Relaxed structures from a DFT study of NiSi (Pnma); MnP-type structure, axes b < a < c, in tension along [110]

They can include metastable forms, forms that only their symmetry keeps from distorting, and reference structures, such as a clean host or a free molecule. Many lattices were held, and may come from another functional.

The crystal (NiSi), relaxed in r2SCAN with its tensile strain held at 1% and its other strains free:
{"group": "P2_1/c", "cell": {"a": 3.348, "b": 5.547, "c": 5.148, "beta": 90.58}, "sites": [["Ni", "4e", 0.2503, 0.1885, 0.0074], ["Si", "4e", 0.2503, 0.5836, 0.1788]]}

The crystal (NiSi), relaxed in r2SCAN with its tensile strain held at 2.5% and its other strains free:
{"group": "P2_1/c", "cell": {"a": 3.347, "b": 5.528, "c": 5.209, "beta": 91.41}, "sites": [["Ni", "4e", 0.2508, 0.1882, 0.0065], ["Si", "4e", 0.2509, 0.5833, 0.179]]}

The crystal (NiSi), relaxed in r2SCAN with its tensile strain held at 5% and its other strains free:
{"group": "P2_1/c", "cell": {"a": 3.322, "b": 5.507, "c": 5.334, "beta": 92.66}, "sites": [["Ni", "4e", 0.2473, 0.6873, 0.4949], ["Si", "4e", 0.2479, 0.0812, 0.3211]]}

The crystal (NiSi), relaxed in r2SCAN with its tensile strain held at 7.5% and its other strains free:
{"group": "P2_1/c", "cell": {"a": 3.319, "b": 5.479, "c": 5.442, "beta": 93.94}, "sites": [["Ni", "4e", 0.2458, 0.6867, 0.9967], ["Si", "4e", 0.2467, 0.0803, 0.8211]]}

The crystal (NiSi), relaxed in r2SCAN with its tensile strain held at 10% and its other strains free:
{"group": "P2_1/c", "cell": {"a": 3.331, "b": 5.441, "c": 5.534, "beta": 95.33}, "sites": [["Ni", "4e", 0.2431, 0.186, 0.4993], ["Si", "4e", 0.2432, 0.5797, 0.3228]]}

The crystal (NiSi), relaxed in r2SCAN with its tensile strain held at 12.5% and its other strains free:
{"group": "P2_1/c", "cell": {"a": 3.346, "b": 5.399, "c": 5.623, "beta": 96.73}, "sites": [["Ni", "4e", 0.2599, 0.6851, 0.9975], ["Si", "4e", 0.2615, 0.0793, 0.175]]}

The crystal (NiSi), relaxed in r2SCAN with its tensile strain held at 13.75% and its other strains free:
{"group": "P2_1/c", "cell": {"a": 3.149, "b": 5.527, "c": 5.823, "beta": 96.97}, "sites": [["Ni", "4e", 0.2396, 0.186, 0.0044], ["Si", "4e", 0.233, 0.5688, 0.8227]]}

The crystal (NiSi), relaxed in r2SCAN with its tensile strain held at 13.13% and its other strains free:
{"group": "P2_1/c", "cell": {"a": 3.141, "b": 5.538, "c": 5.806, "beta": 96.58}, "sites": [["Ni", "4e", 0.2406, 0.1862, 0.5036], ["Si", "4e", 0.2345, 0.5688, 0.3221]]}

The crystal (NiSi), relaxed in r2SCAN with its tensile strain held at 12.81% and its other strains free:
{"group": "P2_1/c", "cell": {"a": 3.148, "b": 5.535, "c": 5.788, "beta": 96.41}, "sites": [["Ni", "4e", 0.2413, 0.1861, 0.0032], ["Si", "4e", 0.2353, 0.5695, 0.8221]]}

The crystal (NiSi), relaxed in r2SCAN with its tensile strain held at 17.5% and its other strains free:
{"group": "P2_1/c", "cell": {"a": 3.192, "b": 5.481, "c": 5.929, "beta": 99.37}, "sites": [["Ni", "4e", 0.2321, 0.186, 0.0103], ["Si", "4e", 0.2243, 0.5677, 0.8263]]}

The crystal (NiSi), relaxed in r2SCAN with its tensile strain held at 15% and its other strains free:
{"group": "P2_1/c", "cell": {"a": 3.162, "b": 5.513, "c": 5.861, "beta": 97.76}, "sites": [["Ni", "4e", 0.2627, 0.6861, 0.9939], ["Si", "4e", 0.2698, 0.0683, 0.1763]]}

The crystal (NiSi), relaxed in PBEsol with its tensile strain held at 1% and its other strains free:
{"group": "P2_1/c", "cell": {"a": 3.363, "b": 5.497, "c": 5.143, "beta": 90.57}, "sites": [["Ni", "4e", 0.2502, 0.1867, 0.0092], ["Si", "4e", 0.2503, 0.587, 0.1789]]}

The crystal (NiSi), relaxed in PBEsol with its tensile strain held at 2.5% and its other strains free:
{"group": "P2_1/c", "cell": {"a": 3.364, "b": 5.474, "c": 5.204, "beta": 91.4}, "sites": [["Ni", "4e", 0.2495, 0.6864, 0.4913], ["Si", "4e", 0.2491, 0.0869, 0.3208]]}

The crystal (NiSi), relaxed in PBEsol with its tensile strain held at 5% and its other strains free:
{"group": "P2_1/c", "cell": {"a": 3.32, "b": 5.462, "c": 5.349, "beta": 92.51}, "sites": [["Ni", "4e", 0.2514, 0.1856, 0.0071], ["Si", "4e", 0.2523, 0.5838, 0.1797]]}

The crystal (NiSi), relaxed in PBEsol with its tensile strain held at 7.5% and its other strains free:
{"group": "P2_1/c", "cell": {"a": 3.326, "b": 5.419, "c": 5.448, "beta": 93.83}, "sites": [["Ni", "4e", 0.2529, 0.6848, 0.0058], ["Si", "4e", 0.2536, 0.0835, 0.1795]]}

The crystal (NiSi), relaxed in PBEsol with its tensile strain held at 10% and its other strains free:
{"group": "P2_1/c", "cell": {"a": 3.365, "b": 5.346, "c": 5.526, "beta": 95.14}, "sites": [["Ni", "4e", 0.2452, 0.1837, 0.4959], ["Si", "4e", 0.2439, 0.5854, 0.3218]]}

The crystal (NiSi), relaxed in PBEsol with its tensile strain held at 15% and its other strains free:
{"group": "P2_1/c", "cell": {"a": 3.982, "b": 4.622, "c": 5.17, "beta": 99.53}, "sites": [["Ni", "4e", 0.2423, 0.1613, 0.4921], ["Si", "4e", 0.2326, 0.6385, 0.3609]]}

The crystal (NiSi), relaxed in PBEsol with its tensile strain held at 13.75% and its other strains free:
{"group": "P2_1/c", "cell": {"a": 3.937, "b": 4.657, "c": 5.179, "beta": 98.47}, "sites": [["Ni", "4e", 0.2424, 0.1636, 0.9892], ["Si", "4e", 0.2354, 0.6368, 0.8548]]}

The crystal (NiSi), relaxed in PBEsol with its tensile strain held at 13.13% and its other strains free:
{"group": "P2_1/c", "cell": {"a": 3.901, "b": 4.682, "c": 5.203, "beta": 97.81}, "sites": [["Ni", "4e", 0.2572, 0.6655, 0.0118], ["Si", "4e", 0.2631, 0.1356, 0.1495]]}

The crystal (NiSi), relaxed in PBEsol with its tensile strain held at 12.81% and its other strains free:
{"group": "P2_1/c", "cell": {"a": 3.444, "b": 5.23, "c": 5.586, "beta": 96.68}, "sites": [["Ni", "4e", 0.2424, 0.1821, 0.4982], ["Si", "4e", 0.24, 0.5901, 0.3247]]}

The crystal (NiSi), relaxed in PBEsol with its tensile strain held at 12.5% and its other strains free:
{"group": "P2_1/c", "cell": {"a": 3.435, "b": 5.243, "c": 5.578, "beta": 96.54}, "sites": [["Ni", "4e", 0.2426, 0.1822, 0.498], ["Si", "4e", 0.2404, 0.5896, 0.3245]]}

The crystal (NiSi), relaxed in PBEsol with its tensile strain held at 11.91% and its other strains free:
{"group": "P2_1/c", "cell": {"a": 3.409, "b": 5.278, "c": 5.573, "beta": 96.2}, "sites": [["Ni", "4e", 0.2567, 0.6827, 0.0024], ["Si", "4e", 0.2588, 0.0877, 0.1764]]}

The crystal (NiSi), relaxed in RPBE with its tensile strain held at 1% and its other strains free:
{"group": "P2_1/c", "cell": {"a": 3.373, "b": 5.653, "c": 5.255, "beta": 90.57}, "sites": [["Ni", "4e", 0.2502, 0.1883, 0.0074], ["Si", "4e", 0.2504, 0.5823, 0.1787]]}

The crystal (NiSi), relaxed in RPBE with its tensile strain held at 2.5% and its other strains free:
{"group": "P2_1/c", "cell": {"a": 3.363, "b": 5.637, "c": 5.326, "beta": 91.35}, "sites": [["Ni", "4e", 0.2507, 0.188, 0.0068], ["Si", "4e", 0.2511, 0.5815, 0.179]]}

The crystal (NiSi), relaxed in RPBE with its tensile strain held at 5% and its other strains free:
{"group": "P2_1/c", "cell": {"a": 3.349, "b": 5.608, "c": 5.444, "beta": 92.62}, "sites": [["Ni", "4e", 0.2482, 0.6873, 0.4945], ["Si", "4e", 0.248, 0.0802, 0.3207]]}

The crystal (NiSi), relaxed in RPBE with its tensile strain held at 7.5% and its other strains free:
{"group": "P2_1/c", "cell": {"a": 3.204, "b": 5.685, "c": 5.659, "beta": 93.61}, "sites": [["Ni", "4e", 0.2464, 0.6873, 0.497], ["Si", "4e", 0.2446, 0.0716, 0.3198]]}

The crystal (NiSi), relaxed in RPBE with its tensile strain held at 6.25% and its other strains free:
{"group": "P2_1/c", "cell": {"a": 3.341, "b": 5.598, "c": 5.503, "beta": 93.27}, "sites": [["Ni", "4e", 0.2469, 0.6869, 0.4955], ["Si", "4e", 0.2469, 0.0792, 0.321]]}

The crystal (NiSi), relaxed in RPBE with its tensile strain held at 6.88% and its other strains free:
{"group": "P2_1/c", "cell": {"a": 3.283, "b": 5.633, "c": 5.574, "beta": 93.47}, "sites": [["Ni", "4e", 0.2467, 0.6871, 0.9962], ["Si", "4e", 0.2462, 0.0759, 0.8204]]}

The crystal (NiSi), relaxed in RPBE with its tensile strain held at 10% and its other strains free:
{"group": "P2_1/c", "cell": {"a": 3.026, "b": 5.764, "c": 5.899, "beta": 94.36}, "sites": [["Ni", "4e", 0.2449, 0.1874, 0.9977], ["Si", "4e", 0.242, 0.5633, 0.8187]]}

The crystal (NiSi), relaxed in RPBE with its tensile strain held at 8.75% and its other strains free:
{"group": "P2_1/c", "cell": {"a": 3.086, "b": 5.741, "c": 5.804, "beta": 93.85}, "sites": [["Ni", "4e", 0.2464, 0.1874, 0.9974], ["Si", "4e", 0.2441, 0.5662, 0.8188]]}

The crystal (NiSi), relaxed in RPBE with its tensile strain held at 8.12% and its other strains free:
{"group": "P2_1/c", "cell": {"a": 3.132, "b": 5.72, "c": 5.743, "beta": 93.67}, "sites": [["Ni", "4e", 0.2532, 0.6874, 0.5029], ["Si", "4e", 0.2559, 0.0683, 0.681]]}

The crystal (NiSi), relaxed in RPBE with its tensile strain held at 12.5% and its other strains free:
{"group": "P2_1/c", "cell": {"a": 3.006, "b": 5.75, "c": 6.018, "beta": 95.65}, "sites": [["Ni", "4e", 0.2571, 0.6874, 0.0003], ["Si", "4e", 0.2629, 0.0615, 0.1807]]}

The crystal (NiSi), relaxed in RPBE with its tensile strain held at 11.25% and its other strains free:
{"group": "P2_1/c", "cell": {"a": 3.026, "b": 5.75, "c": 5.951, "beta": 95.03}, "sites": [["Ni", "4e", 0.2441, 0.1873, 0.4988], ["Si", "4e", 0.2392, 0.5628, 0.319]]}

The crystal (NiSi), relaxed in RPBE with its tensile strain held at 17.5% and its other strains free:
{"group": "P2_1/c", "cell": {"a": 2.997, "b": 5.727, "c": 6.208, "beta": 98.85}, "sites": [["Ni", "4e", 0.2639, 0.688, 0.9916], ["Si", "4e", 0.2807, 0.0569, 0.1783]]}

The crystal (NiSi), relaxed in RPBE with its tensile strain held at 20% and its other strains free:
{"group": "P2_1/c", "cell": {"a": 3.001, "b": 5.721, "c": 6.285, "beta": 100.76}, "sites": [["Ni", "4e", 0.2325, 0.1879, 0.0126], ["Si", "4e", 0.2077, 0.554, 0.8238]]}

The crystal (NiSi), relaxed in RPBE with its tensile strain held at 15% and its other strains free:
{"group": "P2_1/c", "cell": {"a": 2.994, "b": 5.738, "c": 6.122, "beta": 97.16}, "sites": [["Ni", "4e", 0.2397, 0.1877, 0.5036], ["Si", "4e", 0.2285, 0.5592, 0.3202]]}
